Relaxed surfaces of Rh2PtGe3 (Pnma)

Miller indices refer to the conventional cell with roughly a = 16.8 Å, b = 3.5 Å, c = 6.3 Å. A slab's termination, or an adsorbate's site, needn't be the most stable one. Unless it was free, the lattice is the bulk crystal's, which may come from another functional.

A (011) slab (36 Ge, 12 Pt and 24 Rh atoms), relaxed in r2SCAN:
72
Lattice="7.2373 0 0 0 16.7525 0 0 0 22.5123" pbc="T T F"
Ge 4.757 3.798 7.371
Ge 1.138 4.578 7.371
Ge 1.19 10.103 7.428
Ge 4.809 15.025 7.428
Ge 4.752 9.365 7.467
Ge 1.133 15.764 7.467
Rh 6.282 0.046 8.109
Rh 2.663 8.33 8.109
Pt 6.286 11.208 8.086
Pt 2.667 13.921 8.086
Rh 2.649 2.802 8.165
Rh 6.267 5.574 8.165
Pt 6.861 2.818 8.326
Pt 3.242 5.558 8.326
Rh 6.847 8.465 8.331
Rh 3.222 11.098 8.299
Rh 6.841 14.031 8.299
Rh 3.229 16.664 8.331
Ge 4.715 1.69 9.085
Ge 1.097 6.686 9.085
Ge 1.136 12.264 9.081
Ge 4.754 12.865 9.081
Ge 1.167 1.088 9.158
Ge 4.785 7.288 9.158
Ge 2.959 9.435 10.239
Ge 6.578 15.694 10.239
Ge 2.972 3.873 10.3
Ge 6.591 4.503 10.3
Ge 6.632 10.028 10.288
Ge 3.013 15.101 10.288
Rh 4.558 0.009 11.146
Rh 0.939 8.368 11.146
Pt 4.528 11.157 11.135
Pt 0.909 13.971 11.135
Rh 0.926 2.817 11.216
Rh 4.544 5.56 11.216
Rh 1.393 11.193 11.296
Rh 5.012 13.936 11.296
Pt 5.028 2.781 11.377
Pt 1.41 5.595 11.377
Rh 4.998 8.385 11.366
Rh 1.38 16.744 11.366
Ge 2.925 1.651 12.225
Ge 6.543 6.725 12.225
Ge 6.584 12.249 12.212
Ge 2.966 12.88 12.212
Ge 6.597 1.059 12.274
Ge 2.978 7.317 12.274
Ge 1.183 3.888 13.431
Ge 4.802 4.488 13.431
Ge 1.152 9.465 13.354
Ge 4.841 10.066 13.428
Ge 1.222 15.063 13.428
Ge 4.771 15.664 13.354
Rh 2.709 0.089 14.181
Rh 6.334 2.722 14.213
Rh 2.716 5.654 14.213
Rh 6.327 8.288 14.181
Pt 2.695 11.194 14.187
Pt 6.314 13.934 14.187
Rh 6.908 11.178 14.347
Rh 3.289 13.951 14.347
Pt 3.271 2.831 14.427
Pt 6.889 5.545 14.427
Rh 3.274 8.423 14.404
Rh 6.893 16.706 14.404
Ge 4.804 0.988 15.045
Ge 1.186 7.388 15.045
Ge 1.128 1.727 15.084
Ge 4.747 6.649 15.084
Ge 4.799 12.174 15.141
Ge 1.18 12.954 15.141

A (011) slab with H added as an adsorbate (36 Ge, 1 H, 12 Pt and 24 Rh atoms), relaxed in r2SCAN with the first 36 atoms held:
73
Lattice="7.2373 0 0 0 16.7525 0 0 0 22.5123" pbc="T T F"
Ge 4.757 3.798 6.121
Ge 1.138 4.578 6.121
Ge 4.752 9.365 6.217
Ge 1.19 10.103 6.178
Ge 4.809 15.025 6.178
Ge 1.133 15.764 6.217
Pt 6.286 11.208 6.836
Pt 2.667 13.921 6.836
Rh 6.282 0.046 6.859
Rh 2.649 2.802 6.915
Rh 6.267 5.574 6.915
Rh 2.663 8.33 6.859
Rh 3.222 11.098 7.049
Rh 6.841 14.031 7.049
Pt 6.861 2.818 7.076
Pt 3.242 5.558 7.076
Rh 6.847 8.465 7.081
Rh 3.229 16.664 7.081
Ge 4.715 1.69 7.835
Ge 1.097 6.686 7.835
Ge 1.136 12.264 7.831
Ge 4.754 12.865 7.831
Ge 1.167 1.088 7.908
Ge 4.785 7.288 7.908
Ge 2.972 3.873 9.05
Ge 6.591 4.503 9.05
Ge 2.959 9.435 8.989
Ge 6.632 10.028 9.038
Ge 3.013 15.101 9.038
Ge 6.578 15.694 8.989
Rh 4.558 0.009 9.896
Rh 0.939 8.368 9.896
Pt 4.528 11.157 9.885
Pt 0.909 13.971 9.885
Rh 0.926 2.817 9.966
Rh 4.544 5.56 9.966
Rh 1.394 11.191 10.039
Rh 5.015 13.944 10.031
Pt 5.03 2.783 10.125
Pt 1.412 5.595 10.125
Rh 4.997 8.385 10.111
Rh 1.381 16.742 10.114
Ge 6.586 12.264 10.946
Ge 6.597 1.055 11.011
Ge 2.926 1.649 10.966
Ge 6.542 6.728 10.968
Ge 2.981 7.321 11.016
Ge 2.97 12.878 10.953
Ge 1.181 9.468 12.093
Ge 4.784 15.648 12.109
Ge 1.195 3.889 12.178
Ge 4.815 4.486 12.179
Ge 4.855 10.106 12.214
Ge 1.214 15.041 12.191
Rh 2.715 0.083 12.911
Rh 6.344 8.293 12.914
Pt 2.708 11.207 12.917
Rh 6.347 2.722 12.952
Rh 2.734 5.655 12.952
Rh 6.943 11.179 13.032
Pt 6.317 13.922 12.964
Rh 3.292 8.427 13.141
Rh 3.293 13.953 13.078
Rh 6.9 16.707 13.135
Pt 3.278 2.828 13.171
Pt 6.902 5.547 13.173
Ge 4.812 0.99 13.772
Ge 1.138 1.721 13.82
Ge 4.764 6.659 13.815
Ge 1.202 7.39 13.77
Ge 1.197 12.94 13.882
Ge 4.812 12.187 13.97
H 4.851 11.805 15.462

A (011) slab with H added as an adsorbate (36 Ge, 1 H, 12 Pt and 24 Rh atoms), relaxed in r2SCAN with the first 36 atoms held:
73
Lattice="7.2373 0 0 0 16.7525 0 0 0 22.5123" pbc="T T F"
Ge 4.757 3.798 6.121
Ge 1.138 4.578 6.121
Ge 4.752 9.365 6.217
Ge 1.19 10.103 6.178
Ge 4.809 15.025 6.178
Ge 1.133 15.764 6.217
Pt 6.286 11.208 6.836
Pt 2.667 13.921 6.836
Rh 6.282 0.046 6.859
Rh 2.649 2.802 6.915
Rh 6.267 5.574 6.915
Rh 2.663 8.33 6.859
Rh 3.222 11.098 7.049
Rh 6.841 14.031 7.049
Pt 6.861 2.818 7.076
Pt 3.242 5.558 7.076
Rh 6.847 8.465 7.081
Rh 3.229 16.664 7.081
Ge 4.715 1.69 7.835
Ge 1.097 6.686 7.835
Ge 1.136 12.264 7.831
Ge 4.754 12.865 7.831
Ge 1.167 1.088 7.908
Ge 4.785 7.288 7.908
Ge 2.972 3.873 9.05
Ge 6.591 4.503 9.05
Ge 2.959 9.435 8.989
Ge 6.632 10.028 9.038
Ge 3.013 15.101 9.038
Ge 6.578 15.694 8.989
Rh 4.558 0.009 9.896
Rh 0.939 8.368 9.896
Pt 4.528 11.157 9.885
Pt 0.909 13.971 9.885
Rh 0.926 2.817 9.966
Rh 4.544 5.56 9.966
Rh 5.012 13.931 10.045
Pt 5.031 2.782 10.126
Pt 1.42 5.595 10.121
Rh 5.008 8.386 10.147
Rh 1.389 11.191 10.056
Rh 1.383 16.744 10.112
Ge 6.596 1.053 11.017
Ge 2.926 1.65 10.974
Ge 6.549 6.706 10.958
Ge 2.983 7.303 11.024
Ge 6.585 12.245 10.976
Ge 2.966 12.881 10.968
Ge 1.176 9.485 12.076
Ge 4.777 15.653 12.103
Ge 1.196 3.889 12.181
Ge 4.818 4.487 12.179
Ge 4.833 10.078 12.157
Ge 1.229 15.057 12.178
Rh 2.716 0.086 12.931
Pt 2.706 11.196 12.949
Pt 6.316 13.904 12.908
Rh 6.347 2.725 12.956
Rh 2.74 5.649 12.965
Rh 6.368 8.359 13.045
Rh 3.29 8.425 13.144
Rh 3.284 13.949 13.107
Rh 6.904 16.697 13.144
Pt 3.285 2.829 13.177
Pt 6.91 5.573 13.159
Rh 6.881 11.158 13.211
Ge 4.816 0.984 13.783
Ge 1.139 1.722 13.828
Ge 4.767 6.654 13.834
Ge 1.227 7.376 13.796
Ge 4.784 12.199 13.941
Ge 1.178 12.945 13.907
H 6.649 9.655 14.156

A (011) slab with H added as an adsorbate (36 Ge, 1 H, 12 Pt and 24 Rh atoms), relaxed in r2SCAN with the first 36 atoms held:
73
Lattice="7.2373 0 0 0 16.7525 0 0 0 22.5123" pbc="T T F"
Ge 4.757 3.798 6.121
Ge 1.138 4.578 6.121
Ge 4.752 9.365 6.217
Ge 1.19 10.103 6.178
Ge 4.809 15.025 6.178
Ge 1.133 15.764 6.217
Pt 6.286 11.208 6.836
Pt 2.667 13.921 6.836
Rh 6.282 0.046 6.859
Rh 2.649 2.802 6.915
Rh 6.267 5.574 6.915
Rh 2.663 8.33 6.859
Rh 3.222 11.098 7.049
Rh 6.841 14.031 7.049
Pt 6.861 2.818 7.076
Pt 3.242 5.558 7.076
Rh 6.847 8.465 7.081
Rh 3.229 16.664 7.081
Ge 4.715 1.69 7.835
Ge 1.097 6.686 7.835
Ge 1.136 12.264 7.831
Ge 4.754 12.865 7.831
Ge 1.167 1.088 7.908
Ge 4.785 7.288 7.908
Ge 2.972 3.873 9.05
Ge 6.591 4.503 9.05
Ge 2.959 9.435 8.989
Ge 6.632 10.028 9.038
Ge 3.013 15.101 9.038
Ge 6.578 15.694 8.989
Rh 4.558 0.009 9.896
Rh 0.939 8.368 9.896
Pt 4.528 11.157 9.885
Pt 0.909 13.971 9.885
Rh 0.926 2.817 9.966
Rh 4.544 5.56 9.966
Rh 1.396 11.194 10.044
Rh 5.014 13.936 10.045
Pt 5.035 2.783 10.144
Pt 1.408 5.595 10.137
Rh 5.002 8.38 10.115
Rh 1.393 16.746 10.113
Ge 6.599 1.046 11
Ge 2.93 1.645 10.984
Ge 6.546 6.721 10.987
Ge 2.979 7.32 11.028
Ge 6.585 12.249 10.959
Ge 2.967 12.879 10.962
Ge 1.158 9.458 12.108
Ge 4.781 15.665 12.107
Ge 1.201 3.907 12.155
Ge 4.789 4.496 12.164
Ge 4.85 10.059 12.177
Ge 1.231 15.064 12.179
Rh 2.727 0.085 12.94
Rh 6.33 8.256 12.915
Pt 2.702 11.191 12.937
Pt 6.323 13.939 12.934
Rh 2.72 5.654 12.97
Rh 6.37 2.787 13.089
Rh 6.918 11.174 13.089
Rh 3.299 13.947 13.096
Rh 6.908 16.734 13.136
Pt 3.275 2.838 13.187
Rh 3.278 8.423 13.157
Pt 6.868 5.534 13.32
Ge 4.817 0.994 13.795
Ge 1.191 7.385 13.81
Ge 1.164 1.709 13.851
Ge 4.732 6.658 13.885
Ge 4.809 12.171 13.885
Ge 1.189 12.951 13.889
H 6.655 4.057 14.264
